Relaxed structures from a DFT study of Ge on Al's site next to interstitial H in Al2O3 (R-3c)

They can include metastable forms and reference structures, such as a clean host or a free molecule. Learned potentials proposed many of the starting structures, and made any amorphous part.

A periodic cell (Al75GeHO114, charge -1, net moment 1 μB), relaxed in DD-r2SCAN (32.2% exact exchange):
191
Lattice="4.7188 10.8976 -4.2966 7.0782 -9.5354 -4.2966 -11.797 -1.3622 -4.2966" pbc="T T T"
O -0.725 -1.478 -11.809
O 1.625 0.109 -11.819
O -0.917 1.365 -11.81
Al -0.004 0 -10.984
Al 0 -2.723 -10.505
Al -2.36 1.36 -10.506
Al 2.358 1.36 -10.504
O -1.635 -5.33 -9.67
O -3.808 -4.089 -9.669
O 0.912 -4.084 -9.667
O -1.633 -2.835 -9.676
O 3.08 -2.824 -9.67
O -3.999 -1.254 -9.66
O 0.727 -1.255 -9.667
O -1.433 -0.004 -9.677
O 3.264 -0.002 -9.662
O 0.726 1.248 -9.666
O 5.438 1.24 -9.655
O -3.995 1.25 -9.66
O -1.635 2.833 -9.669
O 3.085 2.833 -9.666
O -3.808 4.089 -9.676
O 0.915 4.068 -9.67
O -1.646 5.335 -9.67
O 5.419 -1.278 -9.625
Al 0.004 -5.455 -8.827
Al -4.726 -5.449 -8.831
Al -2.356 -1.364 -8.848
Al 2.363 -1.36 -8.829
Al 7.079 -1.346 -8.839
Al -4.721 2.728 -8.848
Al 0.002 2.718 -8.831
Al 4.732 2.714 -8.839
Al -2.358 6.818 -8.827
Al -4.728 -8.179 -8.357
Al -2.355 -4.097 -8.364
Al 2.366 -4.087 -8.357
Al 0.006 -0.005 -8.362
Al 4.726 0.002 -8.355
Al 9.43 0.005 -8.355
Al -2.355 4.096 -8.364
Al 2.367 4.081 -8.357
Al -4.724 8.178 -8.357
Al -4.72 -0.001 -8.31
O -5.669 -1.439 -7.559
O -2.999 -0.104 -7.559
O -5.491 1.541 -7.559
O -0.942 -9.539 -7.502
O -3.096 -8.283 -7.514
O -5.449 -6.709 -7.517
O -0.736 -6.691 -7.517
O -3.277 -5.459 -7.528
O 1.446 -5.439 -7.516
O -5.45 -4.217 -7.524
O -0.72 -4.201 -7.522
O 4 -4.187 -7.522
O -3.069 -2.629 -7.545
O 1.645 -2.617 -7.52
O 6.359 -2.615 -7.513
O -0.884 -1.384 -7.525
O 3.8 -1.359 -7.512
O 8.525 -1.361 -7.514
O 1.636 -0.112 -7.52
O 6.356 -0.112 -7.505
O -0.703 1.475 -7.524
O 3.996 1.469 -7.514
O 8.714 1.473 -7.505
O -3.268 2.743 -7.545
O 1.454 2.722 -7.517
O 6.162 2.723 -7.505
O -5.44 4.012 -7.525
O -0.714 3.978 -7.528
O 3.993 3.972 -7.513
O 8.711 3.976 -7.514
O 1.641 5.547 -7.514
O -7.801 5.559 -7.52
O -3.082 5.563 -7.522
O -5.636 6.82 -7.52
O -0.918 6.795 -7.517
O -3.093 8.058 -7.516
O 1.555 -8.212 -7.414
Al -7.087 -6.815 -6.686
Al -2.364 -6.815 -6.683
Al 2.355 -6.806 -6.664
Al -4.705 -2.777 -6.683
Al 0.022 -2.745 -6.683
Al 4.719 -2.723 -6.687
Al 9.438 -2.717 -6.686
Al -7.132 1.375 -6.683
Al -2.322 1.401 -6.683
Al 2.365 1.356 -6.686
Al 7.077 1.362 -6.668
Al 0.003 5.447 -6.683
Al 4.719 5.446 -6.687
Al -4.714 5.478 -6.683
Al -2.363 9.529 -6.664
H -4.72 -0.001 -6.49
Al -4.725 -5.48 -6.206
Al -0.003 -5.454 -6.202
Al 4.716 -5.448 -6.208
Al -7.138 -1.403 -6.239
Al -2.296 -1.394 -6.239
Al 2.36 -1.365 -6.208
Al 7.076 -1.363 -6.209
Al -9.462 2.744 -6.206
Al 0.029 2.734 -6.206
Al 4.719 2.725 -6.209
Al -4.725 2.795 -6.239
Al -2.355 6.811 -6.202
Al 2.36 6.811 -6.208
Al 7.075 6.81 -6.208
O 3.073 -8.055 -5.358
O 5.629 -6.814 -5.369
O -1.641 -5.563 -5.37
O 3.084 -5.551 -5.365
O 7.783 -5.553 -5.373
O -8.718 -3.98 -5.37
O -4.007 -4.048 -5.366
O 0.732 -3.981 -5.374
O 5.436 -3.979 -5.369
O -1.418 -2.75 -5.378
O -6.164 -2.717 -5.374
O 3.267 -2.729 -5.371
O -3.868 -1.686 -5.366
O -8.752 -1.485 -5.378
O 0.725 -1.474 -5.37
O 5.431 -1.483 -5.38
O -6.605 0.104 -5.366
O -1.645 0.107 -5.374
O 3.079 0.106 -5.379
O -8.581 1.406 -5.366
O 0.919 1.355 -5.374
O 5.631 1.364 -5.364
O -3.686 1.58 -5.366
O -6.35 2.608 -5.374
O -1.571 2.64 -5.366
O 3.08 2.616 -5.372
O -3.989 4.234 -5.378
O 0.736 4.207 -5.373
O 5.437 4.21 -5.38
O -1.441 5.447 -5.37
O 3.273 5.453 -5.369
O 0.721 6.704 -5.369
O 5.44 6.706 -5.371
O 3.087 8.276 -5.365
O 0.924 9.538 -5.358
O 0.902 -6.78 -5.328
Ge -4.72 -0.001 -5.034
Al 4.715 -0.004 -4.552
Al 4.703 -8.181 -4.542
Al -2.37 -4.095 -4.536
Al 2.359 -4.093 -4.532
Al -9.44 0.012 -4.536
Al -0.008 -0.002 -4.53
Al -2.349 4.081 -4.536
Al 2.362 4.091 -4.534
Al 4.713 8.175 -4.532
Al 2.356 -6.82 -4.058
Al -0.004 -2.732 -4.061
Al 4.71 -2.729 -4.065
Al 2.347 1.362 -4.068
Al -0.001 5.458 -4.06
Al 4.718 5.456 -4.065
Al -4.716 -2.72 -4.014
Al -7.076 1.356 -4.014
Al -2.367 1.362 -4.014
O 1.641 -5.338 -3.216
O -0.908 -4.096 -3.226
O 3.803 -4.087 -3.223
O -3.067 -2.858 -3.205
O 1.629 -2.843 -3.223
O -0.715 -1.26 -3.22
O 3.962 -1.269 -3.228
O 1.44 -0.002 -3.225
O 3.975 1.247 -3.249
O -0.709 1.256 -3.22
O 1.629 2.841 -3.232
O -3.072 2.86 -3.205
O -0.907 4.096 -3.217
O 3.791 4.103 -3.228
O 1.632 5.347 -3.221
O -5.465 -1.359 -3.117
O -3.171 0.033 -3.117
Al -2.354 -1.362 -2.367
Al 2.33 -1.373 -2.386
Al -0.002 2.728 -2.387
Al -4.72 -0.001 -2.046
Al -0.004 0.004 -1.905
O 0.904 -1.37 -1.077
O 0.72 1.477 -1.074
O -1.605 -0.117 -1.031

A periodic cell (Al75GeHO114, charge -2), relaxed in DD-r2SCAN (32.2% exact exchange):
191
Lattice="4.7188 10.8976 -4.2966 7.0782 -9.5354 -4.2966 -11.797 -1.3622 -4.2966" pbc="T T T"
O -0.714 -1.478 -11.826
O 1.636 0.105 -11.827
O -0.917 1.363 -11.843
Al -0.001 0.012 -10.992
Al 0.001 -2.719 -10.506
Al -2.339 1.37 -10.497
Al 2.343 1.376 -10.497
O -1.626 -5.335 -9.651
O -3.802 -4.079 -9.66
O 0.899 -4.078 -9.661
O -1.635 -2.839 -9.665
O 3.081 -2.827 -9.67
O -4 -1.253 -9.666
O 0.729 -1.266 -9.675
O 5.428 -1.243 -9.663
O -1.464 -0.06 -9.746
O 3.268 0.009 -9.667
O 0.709 1.233 -9.706
O 5.445 1.249 -9.666
O -3.986 1.252 -9.667
O 3.143 2.849 -9.746
O -1.646 2.856 -9.706
O -3.82 4.088 -9.675
O 0.937 4.084 -9.706
O -1.679 5.384 -9.746
Al 0.003 -5.452 -8.827
Al -4.717 -5.449 -8.833
Al -2.361 -1.361 -8.835
Al 2.359 -1.358 -8.827
Al 7.069 -1.321 -8.83
Al -4.715 2.722 -8.827
Al 4.719 2.722 -8.835
Al -2.358 6.812 -8.835
Al 0 2.724 -8.677
Al -4.719 -8.173 -8.401
Al 2.332 -4.074 -8.354
Al -4.713 0.004 -8.35
Al -0.007 -0.013 -8.396
Al 4.713 0.003 -8.35
Al -2.367 4.099 -8.396
Al 2.374 4.087 -8.396
Al -2.356 -4.087 -8.348
Al 9.44 0.006 -8.349
Al -4.721 8.17 -8.348
O -0.86 1.368 -7.724
O 1.605 2.657 -7.724
O -0.744 4.147 -7.724
O -0.915 -9.545 -7.527
O -3.082 -8.287 -7.546
O -5.439 -6.699 -7.546
O -0.722 -6.691 -7.53
O -3.268 -5.447 -7.531
O 1.436 -5.446 -7.512
O -5.432 -4.193 -7.527
O -0.722 -4.193 -7.513
O 3.956 -4.174 -7.51
O -3.082 -2.62 -7.518
O 1.63 -2.616 -7.515
O 6.352 -2.586 -7.511
O -5.621 -1.369 -7.517
O -0.916 -1.379 -7.53
O 3.81 -1.368 -7.526
O 8.53 -1.345 -7.501
O -3.095 -0.126 -7.517
O 1.64 -0.134 -7.533
O 6.355 -0.097 -7.517
O -5.449 1.471 -7.526
O 4.016 1.469 -7.517
O 8.707 1.479 -7.527
O -3.296 2.733 -7.533
O 6.17 2.727 -7.518
O -5.44 3.983 -7.515
O 4.012 3.983 -7.53
O 8.71 3.979 -7.531
O -7.794 5.566 -7.512
O -3.096 5.57 -7.53
O 1.656 5.574 -7.533
O -5.63 6.808 -7.513
O -0.921 6.83 -7.517
O -3.087 8.066 -7.518
Al -7.067 -6.816 -6.696
Al -2.369 -6.818 -6.696
Al 2.342 -6.808 -6.664
Al -4.713 -2.736 -6.678
Al -0.002 -2.724 -6.678
Al 4.715 -2.72 -6.675
Al 9.449 -2.711 -6.664
Al -7.072 1.364 -6.675
Al -2.329 1.381 -6.718
Al 2.328 1.378 -6.718
Al 7.086 1.372 -6.678
Al -4.717 5.45 -6.678
Al 0.002 5.413 -6.718
Al 4.719 5.447 -6.678
Al -2.372 9.536 -6.678
Al 2.354 -9.53 -6.207
Al -4.722 -5.471 -6.201
Al -0.005 -5.451 -6.209
Al 4.714 -5.447 -6.185
Al -7.08 -1.369 -6.207
Al -2.36 -1.352 -6.213
Al 7.085 -1.36 -6.207
Al 2.364 -1.344 -6.196
Al -9.433 2.728 -6.185
Al -4.705 2.711 -6.196
Al 4.711 2.719 -6.213
Al -2.35 6.807 -6.213
Al 2.341 6.806 -6.196
Al 7.083 6.807 -6.209
Ge 0 2.724 -5.738
O 3.074 -8.064 -5.364
O 0.917 -6.807 -5.368
O 5.63 -6.816 -5.383
O 3.074 -5.551 -5.354
O 7.798 -5.555 -5.383
O -1.628 -5.547 -5.378
O -8.719 -3.976 -5.368
O -4.001 -3.985 -5.371
O 0.723 -3.994 -5.364
O 5.429 -3.965 -5.355
O -6.163 -2.72 -5.369
O -1.452 -2.729 -5.373
O 3.272 -2.72 -5.366
O -8.71 -1.479 -5.364
O -3.997 -1.489 -5.367
O 0.724 -1.523 -5.357
O 5.461 -1.481 -5.365
O -6.372 0.098 -5.365
O -1.629 0.113 -5.374
O 3.183 0.067 -5.375
O -3.893 1.296 -5.375
O -8.507 1.367 -5.355
O 5.648 1.369 -5.367
O -6.35 2.613 -5.366
O 3.076 2.619 -5.374
O -4.04 4.221 -5.357
O 5.449 4.194 -5.373
O -1.447 5.441 -5.374
O 3.316 5.475 -5.357
O 5.457 6.71 -5.364
O 0.71 6.809 -5.375
O 3.079 8.28 -5.366
O 0.911 9.556 -5.365
O 1.088 1.079 -5.314
O -1.968 2.605 -5.314
O 0.881 4.489 -5.314
Al 4.718 -8.171 -4.536
Al -2.363 -4.089 -4.53
Al 2.361 -4.083 -4.531
Al -0.007 -0.069 -4.495
Al -9.439 -0.002 -4.536
Al -4.75 -0.029 -4.534
Al 4.759 -0.012 -4.534
Al -2.416 4.127 -4.495
Al 2.423 4.115 -4.495
Al 4.715 8.173 -4.531
H 0 2.724 -4.233
Al 2.358 -6.808 -4.052
Al 0.003 -2.755 -4.057
Al -4.718 -2.731 -4.054
Al 4.723 -2.73 -4.052
Al 2.399 1.305 -4.051
Al -7.085 1.361 -4.052
Al -2.428 1.356 -4.051
Al 0.03 5.511 -4.051
Al 4.744 5.466 -4.057
O 1.633 -5.339 -3.217
O -0.909 -4.091 -3.218
O 3.796 -4.091 -3.233
O -3.079 -2.828 -3.229
O 1.639 -2.845 -3.216
O -5.453 -1.258 -3.221
O -0.722 -1.298 -3.213
O 4.008 -1.266 -3.205
O -3.296 -0.017 -3.215
O 1.456 -0.034 -3.164
O -5.459 1.249 -3.205
O -0.789 1.153 -3.168
O 4.022 1.241 -3.215
O -3.117 2.843 -3.164
O 1.755 2.826 -3.168
O 3.845 4.11 -3.213
O -0.966 4.193 -3.168
O 1.661 5.365 -3.164
Al 0 2.724 -2.505
Al -2.361 -1.368 -2.378
Al 2.366 -1.378 -2.367
Al 0.001 -0.005 -1.888
O 0.911 -1.373 -1.057
O -1.64 -0.127 -1.059
O 0.728 1.473 -1.087

A periodic cell (Al75GeHO114), relaxed in r2SCAN:
191
Lattice="4.7594 10.9914 -4.332 7.1392 -9.6175 -4.332 -11.8986 -1.3739 -4.332" pbc="T T T"
O -0.735 -1.483 -11.914
O 1.636 0.108 -11.911
O -0.931 1.369 -11.912
Al -0.007 -0.002 -11.069
Al -0.002 -2.745 -10.588
Al -2.383 1.371 -10.585
Al 2.369 1.373 -10.582
O 3.112 -2.84 -9.753
O 5.497 -1.251 -9.763
O 5.492 1.264 -9.769
O -1.65 -5.375 -9.747
O -3.839 -4.12 -9.749
O 0.923 -4.116 -9.748
O -1.65 -2.856 -9.75
O -4.033 -1.262 -9.736
O 0.726 -1.263 -9.744
O -1.462 -0.003 -9.742
O 3.301 0.001 -9.743
O -4.031 1.26 -9.736
O 0.723 1.257 -9.742
O -1.653 2.856 -9.749
O 3.108 2.855 -9.74
O -3.842 4.12 -9.75
O 0.923 4.103 -9.747
O -1.661 5.38 -9.747
Al -4.763 -5.491 -8.902
Al 0.003 -5.493 -8.909
Al -2.381 -1.378 -8.902
Al 2.379 -1.369 -8.905
Al 7.142 -1.37 -8.907
Al -4.757 2.748 -8.902
Al -0.004 2.742 -8.902
Al 4.761 2.742 -8.907
Al -2.385 6.87 -8.909
Al -4.771 -8.244 -8.419
Al -2.376 -4.13 -8.425
Al 2.388 -4.116 -8.426
Al -4.76 -0.001 -8.391
Al 0 -0.002 -8.419
Al 4.762 -0.002 -8.426
Al 9.518 0.003 -8.426
Al -2.376 4.128 -8.425
Al 2.384 4.112 -8.419
Al -4.77 8.248 -8.426
O -3.128 -8.356 -7.572
O -5.498 -6.763 -7.576
O -0.735 -6.756 -7.573
O -3.303 -5.505 -7.587
O 1.465 -5.501 -7.59
O -5.49 -4.242 -7.579
O -0.722 -4.24 -7.584
O 4.034 -4.22 -7.579
O -3.1 -2.648 -7.588
O 1.658 -2.638 -7.582
O 6.41 -2.628 -7.58
O -5.689 -1.394 -7.563
O -0.911 -1.384 -7.576
O 3.842 -1.372 -7.582
O 8.595 -1.366 -7.583
O -3.089 -0.108 -7.563
O 1.652 -0.114 -7.581
O 6.411 -0.106 -7.583
O -5.502 1.5 -7.563
O -0.722 1.488 -7.579
O 4.038 1.481 -7.583
O 8.784 1.483 -7.583
O 1.465 2.741 -7.576
O 6.221 2.744 -7.583
O -3.297 2.761 -7.588
O -5.486 4.025 -7.576
O -0.721 4.014 -7.587
O 4.038 4.005 -7.58
O 8.782 4.005 -7.583
O -7.868 5.609 -7.581
O -3.108 5.616 -7.584
O 1.66 5.59 -7.572
O -5.685 6.877 -7.582
O -0.922 6.862 -7.573
O -3.109 8.141 -7.59
O -0.961 -9.61 -7.55
Al -7.15 -6.875 -6.739
Al -2.388 -6.874 -6.735
Al 2.394 -6.861 -6.747
Al -4.743 -2.782 -6.724
Al 0.017 -2.763 -6.74
Al 4.761 -2.742 -6.737
Al 9.52 -2.737 -6.739
Al -7.178 1.375 -6.724
Al -2.36 1.405 -6.724
Al 2.388 1.367 -6.739
Al 7.139 1.373 -6.728
Al -4.756 5.517 -6.74
Al 0.007 5.49 -6.735
Al 4.763 5.49 -6.737
Al -2.395 9.626 -6.747
Al 2.379 -9.618 -6.283
Al -4.767 -5.528 -6.255
Al 0.002 -5.503 -6.258
Al -7.184 -1.399 -6.255
Al -2.337 -1.401 -6.255
Al 2.383 -1.375 -6.256
Al 7.137 -1.371 -6.253
Al 4.763 2.747 -6.253
Al -9.543 2.77 -6.255
Al -4.759 2.798 -6.255
Al 0.031 2.757 -6.255
Al -2.376 6.875 -6.258
Al 7.136 6.866 -6.256
Al 4.764 -5.487 -6.25
H -4.76 0 -6.211
Al 2.385 6.86 -6.25
O 3.108 -8.138 -5.437
O 0.927 -6.884 -5.431
O 5.678 -6.868 -5.408
O -1.644 -5.619 -5.413
O 3.109 -5.608 -5.411
O 7.851 -5.6 -5.415
O -4.033 -4.092 -5.402
O -8.797 -4.013 -5.416
O 0.744 -4.024 -5.421
O 5.486 -4.004 -5.41
O -6.21 -2.751 -5.414
O -1.426 -2.778 -5.417
O 3.302 -2.746 -5.412
O -8.832 -1.499 -5.417
O 0.734 -1.49 -5.415
O 5.487 -1.482 -5.411
O -1.653 0.119 -5.414
O 3.111 0.108 -5.418
O -8.667 1.416 -5.402
O 0.93 1.367 -5.415
O 5.683 1.375 -5.404
O -6.417 2.631 -5.414
O 3.111 2.636 -5.417
O -1.58 2.675 -5.402
O 0.744 4.244 -5.415
O 5.492 4.231 -5.41
O -4.022 4.276 -5.417
O -1.452 5.507 -5.413
O 3.308 5.493 -5.41
O 0.732 6.759 -5.408
O 5.489 6.756 -5.412
O 3.107 8.354 -5.411
O 0.917 9.62 -5.437
O -3.887 -1.709 -5.334
O -6.677 0.098 -5.334
O -3.717 1.61 -5.334
Ge -4.76 0 -4.732
Al 4.753 -8.244 -4.575
Al -2.373 -4.142 -4.573
Al 2.384 -4.125 -4.573
Al -9.54 0.003 -4.573
Al 0.001 -0.005 -4.577
Al 4.756 0.002 -4.57
Al -2.367 4.137 -4.573
Al 2.385 4.121 -4.571
Al 4.754 8.24 -4.573
Al 2.377 -6.872 -4.094
Al -4.734 -2.802 -4.081
Al 0 -2.759 -4.094
Al 4.758 -2.748 -4.087
Al -7.199 1.378 -4.081
Al -2.346 1.423 -4.081
Al 2.371 1.374 -4.093
Al 0.005 5.504 -4.087
Al 4.76 5.496 -4.087
O 1.646 -2.866 -3.25
O -5.479 -1.26 -3.295
O -0.737 -1.267 -3.258
O -3.309 0.007 -3.295
O 1.448 -0.004 -3.252
O -5.492 1.252 -3.295
O 4.016 1.259 -3.256
O 1.642 2.864 -3.255
O 1.65 -5.391 -3.25
O -0.913 -4.133 -3.247
O 3.834 -4.123 -3.249
O -3.097 -2.897 -3.218
O 4.016 -1.268 -3.244
O -0.724 1.266 -3.241
O -3.083 2.888 -3.218
O -0.913 4.138 -3.24
O 3.831 4.127 -3.247
O 1.651 5.394 -3.244
Al -2.38 -1.392 -2.415
Al 2.358 -1.382 -2.408
Al 0 2.756 -2.403
Al -0.008 0.001 -1.926
O 0.902 -1.381 -1.089
O -1.666 -0.11 -1.099
O 0.715 1.485 -1.081

A periodic cell (Al75GeHO114, charge -1, net moment 1 μB), relaxed in r2SCAN:
191
Lattice="4.7594 10.9914 -4.332 7.1392 -9.6175 -4.332 -11.8986 -1.3739 -4.332" pbc="T T T"
O -0.732 -1.491 -11.907
O 1.639 0.11 -11.916
O -0.925 1.377 -11.907
Al -0.004 0 -11.076
Al 0 -2.746 -10.589
Al -2.38 1.372 -10.59
Al 2.378 1.372 -10.589
O -1.65 -5.376 -9.75
O -1.647 -2.859 -9.756
O 3.107 -2.848 -9.75
O -1.446 -0.005 -9.756
O -3.841 4.125 -9.756
O 0.924 4.102 -9.75
O -1.661 5.381 -9.75
O -3.841 -4.125 -9.749
O 0.92 -4.118 -9.747
O -4.034 -1.265 -9.739
O 0.733 -1.266 -9.747
O 5.467 -1.287 -9.706
O 3.292 -0.002 -9.742
O -4.029 1.261 -9.739
O 0.732 1.259 -9.746
O 5.485 1.251 -9.736
O -1.649 2.858 -9.749
O 3.111 2.857 -9.745
Al -4.767 -5.495 -8.906
Al 0.004 -5.502 -8.902
Al -2.377 -1.376 -8.922
Al 2.383 -1.371 -8.904
Al 7.14 -1.358 -8.913
Al 0.001 2.741 -8.906
Al 4.772 2.737 -8.913
Al -4.761 2.751 -8.922
Al -2.379 6.876 -8.902
Al -4.769 -8.249 -8.424
Al -2.375 -4.133 -8.431
Al 2.386 -4.122 -8.424
Al -4.76 -0.001 -8.371
Al 0.006 -0.005 -8.428
Al 4.767 0.002 -8.421
Al 9.511 0.006 -8.421
Al -2.375 4.131 -8.431
Al 2.388 4.116 -8.424
Al -4.765 8.249 -8.424
O -0.951 -9.621 -7.563
O -3.123 -8.355 -7.576
O -5.496 -6.767 -7.579
O -0.741 -6.749 -7.579
O -3.305 -5.507 -7.591
O 1.459 -5.486 -7.579
O -5.497 -4.254 -7.587
O -0.726 -4.238 -7.584
O 4.034 -4.223 -7.584
O -3.095 -2.652 -7.609
O 1.66 -2.639 -7.582
O 6.413 -2.637 -7.575
O -5.718 -1.452 -7.62
O -0.892 -1.395 -7.586
O 3.833 -1.371 -7.575
O 8.598 -1.372 -7.576
O -3.025 -0.105 -7.62
O 1.65 -0.114 -7.582
O 6.411 -0.112 -7.567
O -0.709 1.488 -7.587
O 4.031 1.482 -7.576
O 8.788 1.486 -7.567
O -5.538 1.555 -7.62
O 1.467 2.745 -7.579
O 6.216 2.746 -7.567
O -3.296 2.767 -7.609
O -5.487 4.047 -7.586
O -0.72 4.013 -7.591
O 4.028 4.006 -7.575
O 8.786 4.01 -7.576
O -7.868 5.607 -7.582
O -3.108 5.612 -7.584
O 1.656 5.595 -7.576
O -5.685 6.879 -7.582
O -0.926 6.855 -7.579
O -3.12 8.129 -7.579
O 1.571 -8.285 -7.478
Al -7.149 -6.873 -6.743
Al -2.384 -6.874 -6.741
Al 2.376 -6.864 -6.721
Al -4.744 -2.802 -6.74
Al 0.023 -2.769 -6.74
Al 4.76 -2.746 -6.744
Al 9.52 -2.739 -6.743
Al -7.194 1.386 -6.74
Al -2.342 1.414 -6.74
Al 2.386 1.367 -6.743
Al 7.138 1.373 -6.722
Al -4.754 5.526 -6.74
Al 0.004 5.494 -6.741
Al 4.76 5.493 -6.744
Al -2.385 9.611 -6.721
H -4.76 -0.001 -6.536
Al -4.766 -5.529 -6.255
Al -0.003 -5.502 -6.251
Al 4.757 -5.495 -6.257
Al -7.199 -1.415 -6.287
Al -2.316 -1.405 -6.287
Al 2.38 -1.377 -6.257
Al 7.136 -1.374 -6.258
Al 4.76 2.749 -6.258
Al -9.545 2.769 -6.255
Al -4.766 2.818 -6.287
Al 0.03 2.759 -6.255
Al -2.375 6.87 -6.251
Al 2.381 6.869 -6.257
Al 7.135 6.869 -6.257
O 3.099 -8.125 -5.404
O 5.677 -6.872 -5.413
O 0.91 -6.841 -5.374
O -1.655 -5.612 -5.415
O 3.111 -5.6 -5.41
O 7.849 -5.6 -5.418
O -4.041 -4.087 -5.411
O -8.794 -4.014 -5.415
O 0.739 -4.016 -5.418
O 5.483 -4.013 -5.414
O -1.429 -2.775 -5.422
O 3.296 -2.752 -5.415
O -6.216 -2.741 -5.417
O -3.897 -1.712 -5.41
O -8.829 -1.499 -5.422
O 0.732 -1.487 -5.415
O 5.477 -1.495 -5.424
O -6.675 0.107 -5.41
O -1.659 0.109 -5.417
O 3.106 0.106 -5.424
O -8.659 1.42 -5.411
O 0.928 1.367 -5.418
O 5.68 1.376 -5.407
O -3.71 1.603 -5.41
O -6.406 2.631 -5.417
O 3.107 2.639 -5.417
O -1.581 2.665 -5.411
O 0.743 4.245 -5.418
O 5.484 4.246 -5.424
O -4.024 4.272 -5.422
O -1.453 5.495 -5.415
O 3.301 5.5 -5.414
O 0.728 6.761 -5.413
O 5.487 6.763 -5.415
O 3.113 8.348 -5.41
O 0.932 9.62 -5.404
Ge -4.76 -0.001 -5.059
Al 4.743 -8.251 -4.581
Al -2.391 -4.131 -4.576
Al 2.38 -4.128 -4.572
Al -9.522 0.013 -4.576
Al -0.008 -0.002 -4.57
Al 4.755 -0.003 -4.59
Al -2.368 4.116 -4.576
Al 2.383 4.126 -4.574
Al 4.753 8.245 -4.572
Al 2.376 -6.879 -4.089
Al -0.004 -2.756 -4.092
Al 4.751 -2.752 -4.097
Al 2.367 1.373 -4.099
Al -0.001 5.505 -4.092
Al 4.759 5.503 -4.096
Al -4.757 -2.743 -4.047
Al -7.137 1.367 -4.047
Al -2.388 1.374 -4.047
O -0.916 -4.132 -3.252
O 3.835 -4.122 -3.25
O 1.643 -2.867 -3.25
O 3.996 -1.279 -3.254
O 1.451 -0.002 -3.252
O 4.009 1.257 -3.277
O 1.642 2.866 -3.259
O 3.823 4.138 -3.255
O 1.655 -5.384 -3.243
O -3.094 -2.883 -3.231
O -0.722 -1.27 -3.247
O -0.716 1.266 -3.247
O -3.098 2.884 -3.231
O -0.915 4.132 -3.244
O 1.646 5.393 -3.247
O -5.511 -1.366 -3.146
O -3.202 0.032 -3.146
Al -2.374 -1.375 -2.389
Al 2.349 -1.385 -2.408
Al -0.002 2.752 -2.409
Al -4.76 -0.001 -2.057
Al -0.005 0.004 -1.919
O 0.911 -1.382 -1.086
O 0.726 1.489 -1.083
O -1.621 -0.117 -1.042
